Relaxed structures from a DFT study of Sn on Si's site at the 30° Shockley partial in Si (Fd-3m)

They can include metastable forms and reference structures, such as a clean host or a free molecule. Learned potentials proposed many of the starting structures, and made any amorphous part.

The defect in the dipole's cell (Si575Sn, charge -2), relaxed in r2SCAN:
576
Lattice="20.5541 -18.8822 0.9265 19.5229 18.8822 -0.7957 0 0 15.3992" pbc="T T T"
Si 11.995 9.01 -0.311
Si 27.564 9.826 -0.267
Si 16.494 5.887 -0.158
Si 25.375 6.675 -0.183
Si 25.358 9.023 -0.189
Si 14.23 9.806 -0.205
Si 14.257 12.175 -0.182
Si 21.011 2.742 -0.057
Si 16.546 3.531 -0.091
Si 23.218 3.533 -0.082
Si 23.166 5.885 -0.135
Si 18.719 6.667 -0.131
Si 18.702 9.023 -0.144
Si 20.926 9.806 -0.139
Si 20.938 12.163 -0.107
Si 16.501 12.95 -0.116
Si 23.157 12.95 -0.133
Si 23.194 15.306 -0.064
Si 16.58 15.309 -0.029
Si 18.815 16.107 -0.01
Si 12.381 -0.412 0.146
Si 18.912 -0.398 0.08
Si 14.553 0.388 0.072
Si 21.115 0.389 0.056
Si 12.425 -2.778 0.271
Si 25.731 -2.742 0.261
Si 28.085 -6.661 0.403
Si 10.288 -6.032 0.437
Si 10.286 -3.724 0.439
Si 30.319 -5.835 0.502
Si 30.32 -3.439 0.47
Si 8.048 -6.725 0.556
Si 5.878 -2.774 0.673
Si 32.599 -2.708 0.828
Si 5.953 -0.393 0.852
Si 3.788 0.41 0.943
Si 39.555 -0.406 1.07
Si 37.366 0.401 1.123
Si 4.065 2.765 1.165
Si 6.333 3.53 1.247
Si 32.821 -0.367 1.278
Si 6.378 5.895 1.322
Si 33.111 3.615 1.434
Si 33.131 5.953 1.48
Si 8.627 6.649 1.518
Si 30.901 2.878 1.646
Si 28.696 6.719 1.604
Si 28.686 9.057 1.629
Si 10.875 9.839 1.577
Si 9.188 -0.622 1.72
Si 10.949 2.692 1.678
Si 13.134 5.872 1.68
Si 26.496 5.908 1.733
Si 15.354 9.029 1.733
Si 24.249 9.802 1.745
Si 24.339 2.749 1.842
Si 13.174 3.512 1.762
Si 26.534 3.559 1.784
Si 19.836 5.881 1.801
Si 15.363 6.667 1.753
Si 22.053 6.666 1.791
Si 22.034 9.018 1.782
Si 17.587 9.807 1.779
Si 17.605 12.166 1.811
Si 24.252 12.15 1.773
Si 19.835 12.952 1.828
Si 28.823 -0.373 1.932
Si 24.469 0.396 1.932
Si 17.673 2.743 1.855
Si 19.89 3.527 1.858
Si 19.895 15.309 1.906
Si 22.118 16.107 1.888
Si 15.597 -0.403 2.043
Si 22.265 -0.398 1.972
Si 11.248 0.368 2.044
Si 17.801 0.391 2.002
Si 17.965 -16.112 2.097
Si 20.191 -15.316 2.081
Si 20.171 -3.535 2.119
Si 15.726 -2.755 2.133
Si 22.384 -2.75 2.125
Si 20.24 -12.959 2.154
Si 15.821 -12.154 2.206
Si 22.47 -12.176 2.171
Si 15.822 -9.806 2.233
Si 22.488 -9.817 2.201
Si 18.038 -9.024 2.197
Si 24.721 -9.039 2.248
Si 18.017 -6.672 2.185
Si 24.709 -6.677 2.225
Si 13.572 -5.905 2.247
Si 20.234 -5.889 2.175
Si 13.529 -3.553 2.197
Si 26.895 -3.524 2.216
Si 11.385 -9.062 2.348
Si 26.94 -5.886 2.301
Si 9.172 -2.882 2.331
Si 29.121 -2.7 2.315
Si 30.886 0.617 2.255
Si 29.199 -9.852 2.401
Si 11.376 -6.723 2.373
Si 31.446 -6.66 2.46
Si 6.942 -5.956 2.5
Si 6.964 -3.617 2.548
Si 33.695 -5.903 2.657
Si 33.742 -3.537 2.736
Si 7.257 0.365 2.7
Si 36.013 -2.772 2.816
Si 2.718 -0.405 2.862
Si 0.528 0.401 2.915
Si 36.288 -0.416 3.038
Si 34.123 0.386 3.131
Si 7.479 2.706 3.154
Si 34.197 2.768 3.307
Si 32.024 6.721 3.423
Si 9.75 3.433 3.536
Si 29.785 3.719 3.537
Si 9.752 5.824 3.475
Si 29.784 6.027 3.54
Si 11.989 9.028 3.529
Si 11.987 6.648 3.576
Si 14.227 9.815 3.645
Si 27.579 9.811 3.583
Si 14.316 2.729 3.724
Si 27.643 2.776 3.703
Si 16.49 5.882 3.693
Si 23.174 5.886 3.713
Si 18.716 6.664 3.72
Si 25.383 6.685 3.664
Si 18.703 9.02 3.705
Si 25.363 9.032 3.66
Si 20.927 9.806 3.71
Si 14.248 12.185 3.671
Si 20.944 12.163 3.74
Si 16.492 12.955 3.737
Si 23.166 12.951 3.715
Si 27.688 0.409 3.826
Si 21.017 2.744 3.791
Si 16.539 3.525 3.761
Si 23.224 3.533 3.765
Si 16.546 15.315 3.817
Si 23.221 15.308 3.781
Si 18.788 16.107 3.84
Si 18.95 -0.395 3.918
Si 25.517 -0.396 3.901
Si 21.153 0.392 3.894
Si 21.276 -16.113 3.999
Si 16.881 -15.311 4.045
Si 23.519 -15.32 4.024
Si 19.049 -2.749 4.031
Si 14.444 0.382 3.952
Si 16.917 -12.955 4.113
Si 23.577 -12.96 4.099
Si 19.137 -12.17 4.088
Si 19.146 -9.813 4.118
Si 21.37 -9.032 4.123
Si 21.351 -6.676 4.108
Si 16.904 -5.891 4.111
Si 23.577 -5.896 4.135
Si 16.845 -3.54 4.058
Si 23.519 -3.54 4.065
Si 12.419 -2.775 4.129
Si 25.739 -2.743 4.103
Si 12.23 -0.43 4.052
Si 25.82 -12.187 4.164
Si 12.507 -9.83 4.245
Si 25.845 -9.819 4.186
Si 14.713 -9.027 4.167
Si 14.694 -6.679 4.161
Si 28.09 -6.659 4.249
Si 28.085 -9.038 4.299
Si 10.245 -5.912 4.295
Si 30.329 -5.841 4.349
Si 10.227 -3.551 4.304
Si 30.34 -3.453 4.278
Si 8.046 -6.724 4.408
Si 5.922 -2.792 4.515
Si 6.133 -0.43 4.639
Si 32.625 -2.733 4.658
Si 3.926 0.393 4.747
Si 30.928 0.612 4.711
Si 32.98 -0.401 5.025
Si 39.491 -0.406 4.958
Si 37.298 0.398 5.023
Si 4.085 2.757 5.004
Si 6.348 3.52 5.08
Si 6.387 5.888 5.162
Si 33.128 3.616 5.252
Si 33.137 5.953 5.324
Si 30.928 2.865 5.368
Si 8.633 6.647 5.362
Si 10.874 9.839 5.429
Si 10.921 2.678 5.543
Si 13.125 5.86 5.524
Si 28.692 6.723 5.503
Si 28.686 9.06 5.504
Si 13.158 3.495 5.612
Si 26.528 3.561 5.621
Si 19.838 5.882 5.65
Si 26.491 5.91 5.584
Si 15.357 6.66 5.602
Si 22.055 6.665 5.638
Si 15.352 9.024 5.578
Si 22.033 9.017 5.631
Si 17.586 9.803 5.626
Si 24.248 9.8 5.597
Si 24.248 12.147 5.629
Si 28.974 -0.354 5.677
Si 17.678 2.744 5.702
Si 24.333 2.75 5.697
Si 19.893 3.528 5.707
Si 17.609 12.162 5.655
Si 19.839 12.951 5.672
Si 19.902 15.309 5.738
Si 22.128 16.108 5.722
Si 15.63 -0.403 5.85
Si 22.239 -0.4 5.847
Si 17.825 0.393 5.825
Si 24.434 0.397 5.82
Si 20.181 -15.316 5.937
Si 17.953 -16.114 5.955
Si 20.236 -12.959 6.006
Si 22.466 -12.172 6.024
Si 18.039 -9.024 6.048
Si 18.015 -6.672 6.039
Si 20.231 -5.89 6.027
Si 13.536 -3.556 6.048
Si 20.166 -3.537 5.965
Si 15.733 -2.755 5.977
Si 22.377 -2.752 5.965
Si 11.095 0.348 5.993
Si 15.824 -12.152 6.051
Si 15.823 -9.804 6.082
Si 22.488 -9.813 6.051
Si 24.722 -9.033 6.099
Si 24.715 -6.67 6.073
Si 13.578 -5.907 6.09
Si 26.949 -5.877 6.145
Si 26.911 -3.51 6.056
Si 29.15 -2.688 6.11
Si 29.2 -9.854 6.248
Si 11.386 -9.064 6.174
Si 11.379 -6.727 6.175
Si 31.442 -6.66 6.316
Si 9.145 -2.871 6.31
Si 6.935 -5.959 6.355
Si 6.946 -3.622 6.428
Si 33.687 -5.897 6.518
Si 33.728 -3.528 6.604
Si 35.994 -2.764 6.677
Si 2.779 -0.404 6.657
Si 0.586 0.401 6.722
Si 7.092 0.393 6.654
Si 36.15 -0.398 6.934
Si 9.145 -0.618 6.965
Si 33.941 0.423 7.041
Si 7.449 2.723 7.024
Si 34.155 2.786 7.163
Si 9.745 5.827 7.327
Si 32.026 6.721 7.269
Si 9.734 3.441 7.392
Si 29.845 3.544 7.374
Si 29.828 5.906 7.383
Si 11.987 6.635 7.421
Si 11.997 9.007 7.367
Si 27.565 9.825 7.434
Si 27.644 2.787 7.536
Si 16.494 5.887 7.541
Si 25.376 6.674 7.517
Si 25.359 9.022 7.512
Si 14.23 9.808 7.491
Si 14.256 12.178 7.516
Si 27.823 0.449 7.599
Si 14.327 2.733 7.57
Si 21.011 2.742 7.644
Si 16.546 3.532 7.609
Si 23.219 3.533 7.617
Si 23.166 5.885 7.565
Si 18.719 6.667 7.569
Si 18.702 9.023 7.555
Si 20.926 9.806 7.561
Si 20.937 12.163 7.592
Si 16.501 12.951 7.58
Si 23.157 12.95 7.567
Si 16.58 15.311 7.645
Si 23.194 15.306 7.635
Si 25.619 -0.391 7.717
Si 18.815 16.107 7.676
Si 21.29 -16.113 7.84
Si 12.381 -0.412 7.846
Si 18.912 -0.398 7.779
Si 14.553 0.388 7.772
Si 21.116 0.388 7.756
Si 16.859 -15.315 7.899
Si 23.53 -15.322 7.864
Si 23.582 -12.963 7.942
Si 19.13 -12.172 7.939
Si 16.842 -3.538 7.911
Si 23.509 -3.536 7.902
Si 19.049 -2.75 7.883
Si 25.725 -2.743 7.929
Si 16.907 -12.957 7.964
Si 25.825 -12.194 8.008
Si 19.146 -9.815 7.968
Si 25.846 -9.825 8.033
Si 14.707 -9.031 8.018
Si 21.37 -9.032 7.973
Si 14.685 -6.681 8.014
Si 21.355 -6.675 7.957
Si 16.896 -5.891 7.963
Si 23.581 -5.893 7.982
Si 12.426 -2.778 7.973
Si 12.492 -9.815 8.095
Si 28.085 -9.042 8.147
Si 28.085 -6.662 8.097
Si 10.288 -6.032 8.137
Si 10.286 -3.724 8.14
Si 30.322 -3.441 8.099
Si 30.319 -5.837 8.203
Si 8.048 -6.725 8.256
Si 5.878 -2.774 8.373
Si 32.595 -2.713 8.532
Si 5.953 -0.393 8.551
Si 3.788 0.409 8.642
Si 39.553 -0.407 8.765
Si 37.363 0.401 8.817
Si 4.064 2.764 8.864
Si 6.333 3.528 8.946
Si 32.817 -0.37 8.982
Si 6.377 5.891 9.021
Si 33.109 3.616 9.128
Si 33.13 5.953 9.177
Si 8.627 6.645 9.216
Si 30.902 2.874 9.349
Si 28.697 6.717 9.305
Si 28.687 9.056 9.33
Si 10.886 9.812 9.262
Si 9.188 -0.622 9.42
Si 10.949 2.693 9.377
Si 13.133 5.874 9.375
Si 26.498 5.901 9.43
Si 15.353 9.029 9.43
Si 24.249 9.801 9.446
Si 24.341 2.749 9.541
Si 13.173 3.514 9.459
Si 26.539 3.549 9.478
Si 19.836 5.881 9.501
Si 15.363 6.667 9.452
Si 22.053 6.665 9.492
Si 22.034 9.018 9.482
Si 17.586 9.809 9.478
Si 24.252 12.15 9.473
Si 17.606 12.168 9.509
Si 19.835 12.953 9.526
Si 28.8 -0.325 9.599
Si 24.47 0.396 9.629
Si 17.674 2.743 9.555
Si 19.89 3.527 9.559
Si 19.89 15.31 9.6
Si 22.114 16.107 9.584
Si 15.598 -0.402 9.743
Si 22.266 -0.399 9.671
Si 11.248 0.369 9.743
Si 17.802 0.391 9.703
Si 17.964 -16.112 9.794
Si 20.19 -15.317 9.779
Si 20.178 -3.534 9.816
Si 15.728 -2.754 9.834
Si 22.394 -2.751 9.819
Si 29.028 -2.644 9.849
Si 20.239 -12.96 9.852
Si 15.821 -12.154 9.905
Si 22.469 -12.178 9.87
Si 15.823 -9.806 9.932
Si 22.486 -9.818 9.899
Si 18.039 -9.024 9.896
Si 24.719 -9.042 9.947
Si 18.018 -6.672 9.885
Si 24.709 -6.679 9.924
Si 13.572 -5.905 9.947
Si 20.235 -5.888 9.875
Si 13.53 -3.552 9.898
Si 26.851 -3.527 9.885
Si 11.386 -9.062 10.048
Si 26.94 -5.891 9.996
Si 9.171 -2.882 10.031
Si 30.883 0.611 9.959
Si 29.199 -9.857 10.098
Si 11.376 -6.724 10.074
Si 31.461 -6.7 10.141
Si 6.941 -5.956 10.2
Si 6.963 -3.617 10.248
Si 33.699 -5.905 10.361
Si 33.785 -3.536 10.422
Si 7.257 0.365 10.4
Si 36.043 -2.773 10.499
Si 2.717 -0.406 10.56
Si 0.526 0.399 10.612
Si 36.292 -0.414 10.735
Si 34.133 0.407 10.819
Si 7.479 2.705 10.854
Si 34.202 2.782 11.001
Si 32.024 6.719 11.122
Si 9.75 3.433 11.236
Si 29.787 3.716 11.24
Si 9.752 5.823 11.174
Si 29.785 6.025 11.241
Si 11.991 9.022 11.229
Si 11.989 6.644 11.276
Si 14.228 9.811 11.345
Si 27.579 9.811 11.282
Si 14.314 2.732 11.424
Si 27.644 2.776 11.407
Si 16.489 5.882 11.392
Si 23.175 5.885 11.413
Si 18.715 6.665 11.419
Si 25.386 6.679 11.363
Si 18.702 9.022 11.404
Si 25.364 9.028 11.36
Si 20.926 9.807 11.41
Si 14.254 12.181 11.371
Si 20.943 12.165 11.439
Si 16.496 12.955 11.438
Si 23.165 12.952 11.414
Si 27.687 0.409 11.531
Si 21.019 2.743 11.491
Si 16.539 3.525 11.461
Si 23.227 3.532 11.465
Si 16.553 15.316 11.517
Si 23.216 15.309 11.48
Si 18.792 16.107 11.54
Si 18.953 -0.396 11.618
Si 25.515 -0.393 11.602
Si 21.156 0.391 11.595
Si 21.273 -16.116 11.697
Si 16.887 -15.306 11.743
Si 23.515 -15.325 11.723
Si 19.056 -2.749 11.731
Si 14.443 0.385 11.652
Si 16.919 -12.951 11.812
Si 23.571 -12.968 11.798
Si 19.139 -12.168 11.787
Si 19.148 -9.812 11.817
Si 21.372 -9.03 11.822
Si 21.353 -6.674 11.808
Si 16.905 -5.891 11.811
Si 23.579 -5.895 11.835
Si 16.85 -3.54 11.758
Si 23.523 -3.539 11.766
Si 12.419 -2.774 11.829
Si 25.742 -2.739 11.802
Si 12.23 -0.429 11.751
Si 25.812 -12.2 11.863
Si 12.508 -9.831 11.945
Si 25.832 -9.837 11.885
Si 14.713 -9.027 11.866
Si 14.695 -6.679 11.86
Si 28.068 -6.698 11.95
Sn 30.355 -3.439 11.947
Si 28.068 -9.066 11.999
Si 10.245 -5.912 11.995
Si 10.227 -3.551 12.004
Si 8.046 -6.724 12.107
Si 30.329 -6.007 12.052
Si 5.918 -2.792 12.215
Si 6.132 -0.43 12.339
Si 32.798 -2.68 12.381
Si 3.925 0.392 12.446
Si 30.931 0.598 12.418
Si 33.018 -0.355 12.733
Si 39.493 -0.407 12.657
Si 37.301 0.398 12.722
Si 4.083 2.756 12.704
Si 6.347 3.518 12.78
Si 6.385 5.885 12.863
Si 33.129 3.614 12.953
Si 33.137 5.952 13.024
Si 30.928 2.857 13.068
Si 8.631 6.642 13.063
Si 10.881 9.814 13.142
Si 10.921 2.679 13.244
Si 13.124 5.864 13.229
Si 28.692 6.723 13.203
Si 28.686 9.06 13.204
Si 13.158 3.498 13.314
Si 26.531 3.556 13.33
Si 19.838 5.882 13.348
Si 26.493 5.906 13.286
Si 15.357 6.659 13.302
Si 22.055 6.665 13.337
Si 15.352 9.022 13.279
Si 22.033 9.017 13.33
Si 17.586 9.804 13.327
Si 24.248 9.799 13.295
Si 24.248 12.147 13.327
Si 28.962 -0.33 13.406
Si 17.678 2.744 13.401
Si 24.336 2.749 13.399
Si 19.894 3.528 13.406
Si 17.61 12.163 13.356
Si 19.84 12.952 13.373
Si 19.898 15.309 13.444
Si 22.125 16.108 13.424
Si 15.63 -0.403 13.549
Si 22.243 -0.4 13.549
Si 17.825 0.393 13.524
Si 24.438 0.396 13.525
Si 20.182 -15.316 13.636
Si 17.953 -16.113 13.655
Si 20.236 -12.959 13.706
Si 22.466 -12.172 13.723
Si 18.039 -9.024 13.747
Si 18.016 -6.672 13.738
Si 20.233 -5.89 13.727
Si 13.537 -3.556 13.746
Si 20.173 -3.536 13.668
Si 15.734 -2.755 13.676
Si 22.388 -2.752 13.672
Si 11.095 0.349 13.692
Si 15.825 -12.153 13.751
Si 15.823 -9.804 13.782
Si 22.487 -9.813 13.752
Si 24.721 -9.034 13.799
Si 24.716 -6.669 13.774
Si 13.578 -5.907 13.79
Si 26.951 -5.878 13.848
Si 26.884 -3.508 13.778
Si 11.386 -9.065 13.873
Si 11.38 -6.728 13.874
Si 29.198 -9.86 13.951
Si 31.452 -6.697 14.036
Si 9.144 -2.87 14.009
Si 29.073 -2.631 13.956
Si 6.935 -5.959 14.054
Si 6.944 -3.621 14.127
Si 33.693 -5.904 14.217
Si 33.776 -3.534 14.333
Si 36.025 -2.766 14.395
Si 2.778 -0.404 14.358
Si 0.586 0.4 14.423
Si 7.092 0.394 14.354
Si 36.161 -0.398 14.638
Si 9.144 -0.618 14.664
Si 7.449 2.723 14.725
Si 33.961 0.443 14.753
Si 34.164 2.8 14.869
Si 9.745 5.827 15.03
Si 32.027 6.72 14.97
Si 9.734 3.441 15.093
Si 29.844 3.546 15.072
Si 29.828 5.907 15.082
Si 11.986 6.637 15.131
Si 27.829 0.449 15.336
Si 14.327 2.733 15.27
Si 27.644 2.788 15.255
Si 25.624 -0.391 15.424
Si 21.289 -16.114 15.541
Si 16.866 -15.309 15.6
Si 23.53 -15.322 15.564
Si 23.582 -12.963 15.642
Si 19.133 -12.169 15.639
Si 16.842 -3.538 15.609
Si 23.513 -3.533 15.62
Si 19.048 -2.75 15.582
Si 16.911 -12.953 15.665
Si 25.825 -12.194 15.708
Si 19.147 -9.813 15.668
Si 25.846 -9.824 15.733
Si 14.707 -9.031 15.717
Si 21.371 -9.03 15.673
Si 14.684 -6.682 15.713
Si 21.356 -6.673 15.657
Si 16.896 -5.891 15.662
Si 23.581 -5.891 15.684
Si 12.493 -9.816 15.795
Si 28.084 -9.041 15.848
